Relaxed structures from a DFT study of a C vacancy near the interface of SiO2 on 4H-SiC(1-100)

They can include metastable forms and reference structures, such as a clean host or a free molecule. Learned potentials proposed many of the starting structures, and made any amorphous part.

A periodic cell (C79H4O69Si112, charge -4), relaxed in HSE06:
264
Lattice="12.3112 0 0 0 10.0772 0 -0.1149 0.7693 25.09" pbc="T T T"
Si 4.485 5.306 0.246
Si 7.561 5.281 0.22
H 3 10.046 0.231
Si 10.661 5.176 0.349
Si 1.421 5.314 0.339
C 10.587 7.069 0.312
C 1.417 7.204 0.25
C 4.537 7.204 0.251
C 7.587 7.059 0.43
C 6.014 4.586 1.087
Si 12.165 7.777 1.145
Si 6.035 2.713 1.198
Si 12.233 2.677 1.198
Si 2.977 2.81 1.182
C 9.095 4.566 1.153
C 12.23 4.569 1.183
C 2.968 4.7 1.224
Si 6.117 7.749 1.17
Si 9.05 7.74 1.191
Si 2.991 7.78 1.177
C 9.126 9.664 1.244
C 12.171 9.659 1.227
Si 9.111 2.729 1.269
C 2.984 9.651 1.254
C 6.1 9.659 1.254
Si 1.439 0.218 2.085
Si 4.535 0.221 2.097
Si 10.653 0.2 2.133
C 1.471 2.114 2.078
C 4.488 2.123 2.079
C 7.566 2.11 2.135
C 10.683 2.1 2.096
Si 7.601 0.211 2.153
Si 6.049 5.253 2.91
Si 9.114 5.251 2.923
C 12.206 7.128 2.927
Si 12.216 5.226 2.957
Si 2.984 5.276 2.989
C 6.035 7.146 2.981
C 9.15 7.143 2.992
C 2.978 7.164 2.965
Si 10.682 2.729 3.85
C 4.522 4.625 3.842
C 7.59 4.62 3.823
C 10.668 4.615 3.829
Si 1.435 7.778 3.838
Si 1.47 2.731 3.882
Si 4.509 2.736 3.887
Si 7.574 2.734 3.902
C 1.441 4.622 3.859
Si 4.523 7.781 3.864
Si 7.597 7.76 3.853
Si 10.678 7.752 3.852
C 10.682 9.642 3.887
C 1.444 9.668 3.861
C 4.526 9.671 3.876
C 7.602 9.655 3.905
C 9.152 2.099 4.735
C 12.217 2.102 4.728
Si 2.993 0.219 4.774
Si 6.056 0.219 4.786
Si 9.148 0.202 4.764
Si 12.221 0.206 4.751
C 2.997 2.113 4.808
C 6.03 2.113 4.81
Si 10.686 5.245 5.604
Si 1.439 5.267 5.622
Si 4.531 5.258 5.614
Si 7.617 5.269 5.591
C 10.7 7.132 5.627
C 1.437 7.155 5.616
C 4.528 7.153 5.634
C 7.629 7.152 5.623
Si 9.177 2.719 6.499
Si 12.21 2.721 6.494
C 9.162 4.61 6.484
C 12.21 4.611 6.502
C 2.96 4.676 6.483
C 6.103 4.673 6.451
Si 2.994 7.762 6.522
Si 6.083 7.764 6.511
Si 9.164 7.758 6.505
Si 12.225 7.758 6.516
C 2.989 9.641 6.532
C 6.08 9.641 6.535
C 9.174 9.641 6.529
C 12.225 9.641 6.52
Si 2.971 2.784 6.634
Si 6.093 2.787 6.629
C 1.37 2.081 7.368
C 7.693 2.08 7.355
C 10.703 2.098 7.405
Si 1.452 10.278 7.394
Si 7.629 10.277 7.385
Si 10.706 10.28 7.41
Si 4.539 10.278 7.484
Si 6.066 5.221 8.227
Si 3.023 5.215 8.277
Si 9.165 5.221 8.259
Si 12.223 5.218 8.281
C 3.003 7.11 8.295
C 6.115 7.112 8.268
C 9.179 7.114 8.28
C 12.231 7.111 8.298
Si 4.551 2.495 8.444
Si 1.455 2.665 9.121
Si 7.613 2.676 9.106
C 1.445 4.567 9.143
C 4.565 4.566 9.096
C 7.617 4.576 9.08
Si 10.714 2.704 9.186
C 10.688 4.596 9.213
Si 1.472 7.732 9.158
Si 4.582 7.676 9.168
Si 7.639 7.739 9.151
Si 10.697 7.74 9.184
C 4.557 9.507 9.194
C 1.452 9.607 9.169
C 7.656 9.613 9.152
C 10.725 9.63 9.19
C 3.038 1.991 9.802
C 6.048 2.015 9.842
C 9.167 2.065 10.017
Si 3.03 10.204 9.996
Si 6.087 10.242 9.974
Si 9.182 10.264 10.043
C 12.252 2.084 10.116
Si 12.261 10.26 10.093
Si 7.617 5.206 10.811
Si 4.613 5.146 10.889
Si 1.455 5.205 10.893
C 4.641 7.043 10.949
C 1.486 7.098 10.937
C 7.66 7.108 10.938
Si 10.686 5.237 11.009
C 10.689 7.133 10.997
Si 3.04 2.648 11.487
Si 6.026 2.633 11.569
C 3.005 4.542 11.699
Si 9.179 2.662 11.77
C 6.176 4.503 11.798
C 9.09 4.54 11.762
Si -0.05 7.74 11.807
Si 3.091 7.657 11.763
Si 6.147 7.764 11.823
C 3.052 9.526 11.793
C 6.12 9.636 11.751
C 9.205 9.676 11.839
Si -0.031 2.724 11.912
C 12.236 4.624 11.923
Si 9.151 7.8 11.858
C -0.032 9.603 11.903
C 4.502 2.059 12.509
C 1.618 2.021 12.613
C 7.556 2.094 12.575
Si 4.576 10.253 12.609
Si 7.617 10.309 12.639
C 10.709 2.069 12.714
Si 1.575 10.191 12.695
Si 10.75 10.275 12.79
O 8.652 4.906 13.114
O 3.233 6.892 13.23
O 12.223 7.078 13.313
Si 7.104 4.398 13.447
Si 2.973 5.29 13.392
O 6.381 7.489 13.466
O 8.97 7.549 13.497
Si 0.076 5.482 13.592
H 10.636 2.46 13.736
O 7.255 2.793 13.818
O 2.138 2.499 13.89
Si 3.778 2.756 14.031
H 4.619 9.842 14.029
O 1.555 5.199 14.163
O 1.789 9.698 14.246
O 7.606 9.719 14.169
O 4.005 4.379 14.264
Si 7.659 8.093 14.314
O 10.864 9.835 14.381
O 6.646 5.088 14.803
O 11.406 5.099 14.823
O 4.246 2.087 15.409
Si 1.857 8.992 15.698
O 2.861 7.714 15.864
O 7.709 7.829 15.913
Si 11.258 9.392 15.888
O 0.323 8.535 15.979
Si 6.188 5.155 16.337
O 11.116 3.064 16.399
Si 11.403 4.658 16.372
O 5.187 6.422 16.436
O 10.065 8.573 16.566
O 11.53 0.589 16.839
Si 4.267 2.84 16.834
O 2.382 10.085 16.788
O 5.547 3.79 16.915
Si 4.131 7.545 16.887
O 3.017 3.847 17.025
O 4.751 9.065 17.021
O 0.519 4.893 17.143
O 7.535 5.217 17.181
O 10.214 5.39 17.155
Si 8.601 8.33 17.208
Si 11.774 2.026 17.449
O 1.024 2.388 17.663
Si 3.726 10.153 17.717
Si 1.622 3.889 17.81
O 4.276 1.595 17.865
O 7.997 9.662 17.926
Si 8.852 5.507 18.025
O 8.731 7.117 18.307
O 3.6 7.151 18.359
O 11.137 2.25 18.904
O 8.905 4.391 19.201
O 3.438 9.629 19.21
O 1.956 4.272 19.339
Si 8.243 10.2 19.485
O 9.847 9.831 19.577
O 8.075 1.787 19.715
Si 3.781 8.094 19.7
O -0.015 8.409 20.014
Si 8.634 3.229 20.345
O 5.246 7.981 20.252
O 7.248 9.382 20.426
Si 11.395 2.247 20.508
Si 11.075 9.389 20.543
O 2.531 7.662 20.635
Si 1.338 4.43 20.831
O 0.645 5.896 20.888
O 11.752 0.739 20.968
O 0.253 3.244 20.984
Si 0.967 7.493 20.971
O 10.013 2.813 21.097
O 6.908 6.47 21.252
Si 6.574 8.114 21.403
O 7.803 4.028 21.494
O 10.399 8.535 21.67
O 2.489 4.199 21.97
Si 7.816 5.527 22.205
O 9.313 6.211 22.275
O 0.712 7.976 22.488
O 7.916 8.369 22.502
O 5.459 8.277 22.627
Si 9.39 7.81 22.683
O 2.935 9.044 23.224
Si 2.728 4.547 23.544
Si 1.398 8.83 23.67
Si 4.487 8.91 23.697
O 0.694 10.317 23.721
O 7.35 5.426 23.764
O 4.059 5.457 23.815
O 4.951 10.487 23.8
O 7.597 0.879 23.941
O 10.431 0.89 23.935
O 1.419 5.439 23.924
H 10.643 5.493 24.044
O 10.268 8.166 24.02
Si 11.918 1.057 24.611
O 2.818 3.296 24.613
Si 6.131 1.096 24.652
Si 9.009 1.201 24.679
O 5.904 2.708 24.826
O 12.172 2.673 24.807
O 9.009 2.825 24.871

A periodic cell (C159H8O138Si224, charge +2), relaxed in HSE06:
529
Lattice="12.3112 10.0772 0 -12.3112 10.0772 0 -0.1149 0.7693 25.09" pbc="T T T"
Si -4.683 5.168 0.192
Si 4.532 5.284 0.179
C -4.541 7.074 0.208
C 7.77 7.074 0.208
C -7.698 7.193 0.164
C 4.613 7.195 0.163
H -9.27 10.028 0.187
H 3.042 10.03 0.185
Si -4.683 15.247 0.191
Si 4.531 15.356 0.181
Si 1.484 5.297 0.323
C 1.496 7.184 0.251
Si 1.485 15.371 0.325
C 1.496 17.261 0.251
Si -1.558 5.146 0.364
C -1.564 7.038 0.379
Si -1.558 15.223 0.365
C -1.565 17.115 0.379
Si 3.032 2.792 1.129
C -3.154 4.543 1.142
Si -9.248 7.76 1.133
Si -6.14 7.769 1.058
Si 3.063 7.765 1.133
Si 6.172 7.774 1.058
Si 6.102 12.771 1.148
Si 3.032 12.864 1.128
C -3.158 14.62 1.145
C -6.233 14.656 1.064
C 6.08 14.656 1.063
Si -3.121 2.699 1.239
Si -0.011 2.651 1.174
C -0.004 4.536 1.189
C 3.041 4.681 1.196
Si -3.092 7.756 1.208
Si -0.025 7.762 1.19
Si 9.219 7.759 1.208
C -9.262 9.631 1.211
C -0.072 9.64 1.209
C 3.049 9.632 1.209
C -6.139 9.655 1.176
C -3.116 9.654 1.199
C 6.174 9.657 1.174
C 9.199 9.655 1.196
Si -0.011 12.728 1.17
Si -6.211 12.774 1.15
Si -3.122 12.777 1.245
C -0.007 14.614 1.188
C 3.04 14.757 1.196
Si -0.025 17.837 1.19
C -0.069 19.716 1.212
Si -10.806 10.27 2.048
Si -7.712 10.28 2.024
Si 1.505 10.273 2.049
Si 4.599 10.283 2.028
C -7.756 12.181 2.021
C 1.534 12.166 2.041
C 4.556 12.181 2.013
C -1.561 2.082 2.085
C 1.542 2.088 2.05
Si -4.642 10.265 2.099
Si -1.583 10.264 2.105
Si 7.671 10.269 2.098
Si 10.728 10.264 2.105
C -4.682 12.163 2.092
C -1.565 12.159 2.085
C 7.639 12.165 2.079
Si -6.197 5.216 2.877
Si -3.128 5.213 2.92
Si 6.116 5.225 2.873
Si 3.049 5.26 2.949
C -6.157 7.118 2.862
C 3.059 7.142 2.927
C 6.153 7.119 2.861
Si -3.124 15.293 2.92
C 3.059 17.217 2.927
Si -0.027 5.205 2.952
C -3.099 7.11 2.961
C -0.02 7.103 2.953
Si -0.023 15.279 2.954
Si 3.05 15.328 2.953
C -3.1 17.186 2.961
C -0.021 17.18 2.954
Si -1.57 2.706 3.837
Si 1.505 2.715 3.818
C -4.663 4.597 3.808
C -1.579 4.593 3.823
C 4.59 4.605 3.812
Si -7.702 7.746 3.78
Si -4.643 7.734 3.813
Si -1.559 7.734 3.841
Si 7.668 7.74 3.814
Si 1.518 7.752 3.825
Si 4.609 7.759 3.783
C -10.804 9.638 3.833
C -7.712 9.642 3.812
C 1.504 9.637 3.83
C 4.6 9.643 3.811
Si -7.737 12.802 3.792
Si -4.645 12.792 3.837
Si -1.561 12.784 3.838
Si 1.518 12.785 3.819
Si 4.574 12.787 3.8
Si 7.655 12.785 3.833
C -4.667 14.673 3.812
C -1.581 14.67 3.824
C 1.515 14.677 3.849
C 4.59 14.68 3.811
Si -1.559 17.811 3.841
Si 1.517 17.823 3.825
C 1.519 4.598 3.851
C -4.641 9.626 3.859
C -1.572 9.622 3.863
C 7.673 9.625 3.856
C 10.741 9.622 3.863
Si -0.03 0.184 4.724
C -0.023 2.083 4.716
Si -9.258 10.254 4.689
Si -6.185 10.256 4.699
Si -3.101 10.258 4.737
Si -0.026 10.264 4.725
Si 3.052 10.265 4.7
Si 6.128 10.268 4.71
Si 9.207 10.261 4.737
C -9.242 12.153 4.724
C -6.219 12.153 4.719
C -3.11 12.158 4.725
C -0.027 12.161 4.715
C 3.047 12.16 4.703
C 6.116 12.16 4.694
C 9.205 12.158 4.722
Si -4.65 5.223 5.587
Si -1.577 5.229 5.596
Si 1.491 5.237 5.61
Si 4.591 5.242 5.572
C -7.711 7.126 5.576
C -4.64 7.123 5.594
C -1.562 7.118 5.615
C 1.516 7.122 5.614
C 4.6 7.126 5.576
C 7.667 7.119 5.596
Si -4.635 15.313 5.58
Si -1.568 15.306 5.596
Si 1.508 15.301 5.619
Si 4.591 15.297 5.583
C -1.563 17.195 5.615
C 1.513 17.204 5.613
Si 2.942 2.757 6.431
Si -6.092 12.83 6.426
Si -0.051 2.715 6.476
C -3.105 4.597 6.484
C -0.041 4.598 6.5
C 3.066 4.598 6.505
Si -6.174 7.717 6.475
Si -3.098 7.742 6.494
Si -0.031 7.746 6.507
Si 3.061 7.75 6.484
Si 6.135 7.754 6.474
C -9.267 9.648 6.481
C -6.174 9.648 6.483
C -3.096 9.633 6.507
C -0.028 9.632 6.499
C 3.049 9.634 6.48
C 6.133 9.636 6.482
C 9.215 9.633 6.506
Si -3.084 12.791 6.485
Si -0.031 12.786 6.483
Si 3.044 12.782 6.471
Si 6.126 12.781 6.458
Si 9.208 12.785 6.49
C -6.202 14.672 6.475
C -3.106 14.674 6.485
C -0.042 14.676 6.501
C 3.054 14.676 6.497
C 6.122 14.672 6.466
Si -3.101 17.824 6.494
Si -0.033 17.818 6.507
Si 3.059 17.79 6.485
C -0.028 19.709 6.5
C 4.589 12.157 7.326
C -1.556 2.088 7.397
C 1.504 2.075 7.366
Si -7.72 10.082 7.359
Si -10.819 10.254 7.385
Si -4.622 10.256 7.38
Si -1.554 10.266 7.399
Si 1.508 10.265 7.376
Si 4.59 10.264 7.354
Si 7.672 10.267 7.371
Si 10.748 10.266 7.399
C -4.653 12.152 7.363
C -1.563 12.166 7.398
C 1.496 12.159 7.357
C 7.666 12.159 7.352
C -6.165 7.117 8.244
C 6.145 7.122 8.242
Si -6.177 15.321 8.239
Si 6.124 15.294 8.234
Si -3.103 5.228 8.263
Si -0.057 5.233 8.284
Si 3.041 5.24 8.288
C -3.098 7.122 8.268
C -0.038 7.121 8.289
C 3.062 7.121 8.269
Si -3.095 15.313 8.264
Si -0.049 15.303 8.283
Si 3.052 15.292 8.284
C -3.099 17.201 8.267
C -0.039 17.197 8.289
C 3.061 17.195 8.272
Si 1.471 2.711 9.132
C -4.654 4.596 9.094
C 1.487 4.592 9.145
C 4.607 4.598 9.139
Si -7.688 7.701 9.146
Si 4.623 7.741 9.14
C -7.714 9.623 9.125
C -4.625 9.632 9.141
C 4.597 9.619 9.117
C 7.682 9.637 9.141
Si -7.716 12.817 9.111
Si -4.63 12.799 9.126
Si 1.488 12.775 9.127
Si 4.593 12.781 9.078
Si 7.664 12.785 9.12
C -4.653 14.677 9.091
C 1.488 14.666 9.149
Si -1.563 2.716 9.185
C -1.584 4.607 9.21
Si -4.629 7.742 9.154
Si -1.58 7.749 9.188
Si 1.511 7.749 9.155
Si 7.678 7.755 9.151
C -10.812 9.629 9.153
C -1.551 9.639 9.174
C 1.502 9.632 9.153
C 10.757 9.639 9.174
Si -1.553 12.793 9.187
C -1.584 14.684 9.211
C 4.609 14.673 9.165
Si -1.581 17.827 9.187
Si 1.507 17.813 9.157
C -9.252 12.119 9.866
C -6.203 12.141 9.912
C 3.053 12.125 9.907
Si -9.264 10.219 10.009
Si 3.061 10.23 10.007
Si -6.166 10.257 9.989
Si -3.085 10.274 10.047
Si 6.129 10.268 9.989
Si 9.216 10.276 10.046
C 6.11 12.149 9.952
C -3.114 12.158 10.014
C 9.197 12.159 10.015
C -0.014 2.097 10.101
Si -0.019 10.272 10.087
C -0.014 12.176 10.105
Si -0.03 20.346 10.089
Si -4.663 5.232 10.841
Si -4.658 15.321 10.839
Si 1.475 5.241 10.917
C -7.645 7.116 10.927
C -4.63 7.134 10.931
C 1.517 7.128 10.927
C 4.667 7.114 10.918
C 7.681 7.137 10.929
Si 1.48 15.31 10.919
C 1.516 17.203 10.929
Si 4.649 5.227 10.984
Si -1.597 5.259 11.019
C -1.602 7.152 10.991
Si -1.593 15.336 11.021
Si 4.648 15.292 10.979
C -1.603 17.229 10.989
Si -9.269 12.783 11.592
Si 3.036 12.776 11.606
C 3.034 4.588 11.721
C -6.172 9.681 11.744
Si -6.249 12.759 11.696
Si 6.067 12.754 11.706
C 3.033 14.666 11.735
C -3.192 4.565 11.778
Si 3.109 7.7 11.767
Si -6.132 7.804 11.828
Si -0.032 7.764 11.809
Si 6.178 7.81 11.827
C -9.235 9.57 11.779
C 3.077 9.569 11.785
C -3.087 9.698 11.83
C 6.138 9.681 11.751
C 9.222 9.699 11.831
Si -3.096 12.765 11.787
Si 9.209 12.764 11.789
C -6.106 14.626 11.83
C -3.193 14.642 11.775
C 6.207 14.628 11.846
Si -0.034 17.838 11.809
Si 3.107 17.77 11.77
Si -0.017 2.755 11.918
C -0.047 4.649 11.921
Si -3.137 7.821 11.873
C -0.017 9.627 11.881
Si -0.011 12.83 11.924
C -0.047 14.726 11.925
Si -3.138 17.901 11.872
C -0.019 19.703 11.879
C 1.617 2.048 12.624
Si -7.718 10.28 12.636
Si 4.593 10.282 12.645
C 1.616 12.129 12.648
C -7.796 12.169 12.56
C -4.709 12.197 12.605
C 4.514 12.171 12.581
C 7.604 12.201 12.626
C -1.574 2.088 12.706
Si -10.743 10.218 12.684
Si 1.573 10.222 12.689
Si -4.659 10.331 12.657
Si 7.648 10.335 12.664
C -1.577 12.165 12.707
Si -1.546 10.293 12.793
Si 10.76 10.293 12.793
O -3.618 4.947 13.127
O -3.625 15.016 13.126
O 3.286 6.919 13.21
O 3.284 17.002 13.216
O -0.078 7.098 13.303
O -0.079 17.177 13.304
Si 2.986 5.335 13.436
O 6.386 7.505 13.448
Si 2.987 15.412 13.443
O -5.929 7.517 13.451
O -3.347 7.573 13.498
Si -5.164 14.524 13.505
Si 7.154 14.525 13.514
O -3.345 17.644 13.496
Si 0.076 5.506 13.617
Si 0.077 15.584 13.619
H -1.64 2.48 13.73
H -1.645 12.556 13.732
O -5.022 12.906 13.836
O 2.131 2.532 13.895
O 2.122 12.609 13.924
O 7.315 12.913 13.862
H -7.677 9.834 14.04
H 4.633 9.827 14.047
Si -8.544 12.857 14.105
Si 3.762 12.857 14.119
O 1.563 5.243 14.172
O -10.567 9.715 14.208
O -4.708 9.735 14.169
O 1.739 9.711 14.213
O 7.607 9.728 14.174
O 1.562 15.33 14.18
O 4.004 4.401 14.293
Si -4.657 8.108 14.332
Si 7.654 8.102 14.33
O 4.001 14.481 14.308
O -1.488 9.832 14.36
O 10.822 9.833 14.36
O -5.684 5.126 14.84
O -0.92 5.085 14.807
O -5.695 15.191 14.832
O -0.923 15.166 14.809
O -8.113 12.164 15.466
O 4.197 12.163 15.479
O 2.798 7.74 15.74
Si 1.77 9.001 15.665
O 2.795 17.818 15.74
Si 1.768 19.079 15.662
O -4.659 7.839 15.921
O 7.652 7.831 15.919
Si -1.121 9.418 15.893
O 0.24 18.613 15.944
Si -1.125 19.495 15.892
O 0.242 8.533 15.95
Si -0.966 4.681 16.377
Si -0.962 14.76 16.378
Si -6.2 15.239 16.368
Si 6.111 15.24 16.371
O -1.284 3.097 16.454
O -7.234 6.409 16.452
O 5.081 6.409 16.453
O -1.281 13.176 16.455
O -2.354 8.682 16.596
O -2.356 18.755 16.595
O -10.016 10.101 16.738
O 2.298 10.098 16.742
Si -8.321 7.526 16.831
Si 3.994 7.527 16.831
O -0.794 10.702 16.792
O 11.513 10.699 16.794
Si -8.105 12.913 16.908
Si 4.21 12.914 16.916
O -6.82 13.862 16.941
O 5.497 13.862 16.944
O 2.96 3.846 17.092
O 0.463 4.924 17.134
O -2.171 5.45 17.103
O -7.68 9.022 17.079
O 4.634 9.022 17.082
O 2.968 13.927 17.105
O 0.468 15.003 17.131
O -2.165 15.529 17.11
O -4.871 5.271 17.226
Si -3.802 8.36 17.239
Si 8.506 8.356 17.236
O -4.862 15.336 17.211
Si -0.611 2.036 17.473
Si -0.607 12.115 17.472
O 0.939 2.421 17.712
Si -8.709 10.146 17.709
Si 3.606 10.147 17.712
O 0.942 12.501 17.713
Si 1.54 3.92 17.839
Si 1.543 14 17.841
O -8.113 11.642 17.909
O 4.201 11.642 17.919
Si -3.512 5.533 18.005
O -4.528 9.643 17.965
O 7.782 9.64 17.964
Si -3.511 15.607 18.003
O 3.264 7.109 18.218
O 3.263 17.188 18.22
O -3.639 7.142 18.328
O -3.647 17.215 18.325
O -1.272 2.143 18.932
O -1.27 12.22 18.931
O -3.447 4.37 19.148
O -3.452 14.447 19.148
O -9.109 9.602 19.18
O 3.204 9.6 19.182
O 1.814 4.326 19.375
O 1.81 14.409 19.378
Si -4.299 10.21 19.503
Si 8.011 10.209 19.501
Si -8.975 8.026 19.556
Si 3.339 8.024 19.555
O -2.731 9.793 19.641
O 9.579 9.792 19.64
O -4.43 11.868 19.786
O 7.882 11.868 19.784
O -7.504 7.777 20.163
O 4.811 7.773 20.159
Si -3.765 13.333 20.315
Si 8.547 13.333 20.314
O -0.616 8.177 20.368
O -0.618 18.254 20.366
Si -1.037 2.175 20.533
O 2.082 7.634 20.464
O -5.308 9.322 20.468
O 7.003 9.321 20.468
Si -1.035 12.252 20.532
O 2.08 17.715 20.464
Si -1.643 9.388 20.758
Si -1.644 19.465 20.758
Si 1.207 4.345 20.871
Si 1.205 14.425 20.873
O 0.191 3.098 21.017
O 0.19 13.177 21.019
O -2.413 2.808 21.089
O 0.407 5.751 21.055
Si 0.617 7.358 21.071
Si -6.207 8.077 21.07
Si 6.105 8.076 21.069
O -0.789 10.737 21.058
O 11.521 10.737 21.057
O -2.413 12.886 21.088
O 0.404 15.83 21.058
Si 0.614 17.437 21.071
O -5.381 6.689 21.256
O 6.931 6.688 21.257
O -4.534 14.266 21.44
O 7.777 14.267 21.438
O 2.43 4.147 21.954
O -2.629 8.981 21.966
O 9.681 8.981 21.965
O 2.43 14.228 21.953
Si -4.518 5.652 22.167
Si -4.517 15.729 22.168
O -3.079 6.43 22.37
O -3.079 16.507 22.371
O -6.817 8.364 22.535
O 5.489 8.359 22.533
O 0.635 7.895 22.585
O 0.631 17.977 22.584
Si -2.936 7.893 23.081
O -9.373 8.976 23.139
O 2.938 8.983 23.141
Si -2.937 17.971 23.081
Si 2.741 4.509 23.497
Si 2.74 14.587 23.497
Si -7.834 8.937 23.621
Si 4.477 8.94 23.62
O -5.001 5.472 23.722
Si 1.407 8.796 23.653
O -11.54 10.304 23.708
O 0.761 10.303 23.705
O -5.001 15.548 23.724
Si 1.408 18.871 23.654
O 4.09 5.418 23.769
O -7.348 10.5 23.765
O 4.971 10.5 23.76
O 4.089 15.498 23.768
O 1.459 5.417 23.924
O -4.304 8.246 23.932
O 8.006 8.245 23.931
O -4.665 10.979 23.883
O -1.821 10.952 23.919
O 7.653 10.981 23.883
O 10.5 10.951 23.919
O 1.458 15.497 23.923
H -1.616 5.495 24.046
H -1.626 15.571 24.047
O -1.663 8.114 24.067
O -1.664 18.192 24.067
Si -0.323 1.038 24.581
O 2.862 3.267 24.582
Si -0.33 11.116 24.58
Si -6.139 11.197 24.57
Si 6.178 11.2 24.568
Si -3.244 11.286 24.621
Si 9.075 11.288 24.618
O 2.859 13.345 24.578
O -0.079 2.653 24.794
O -0.094 12.732 24.786
O -6.351 12.804 24.772
O 5.965 12.806 24.764
O -3.244 12.904 24.842
O 9.088 12.907 24.833
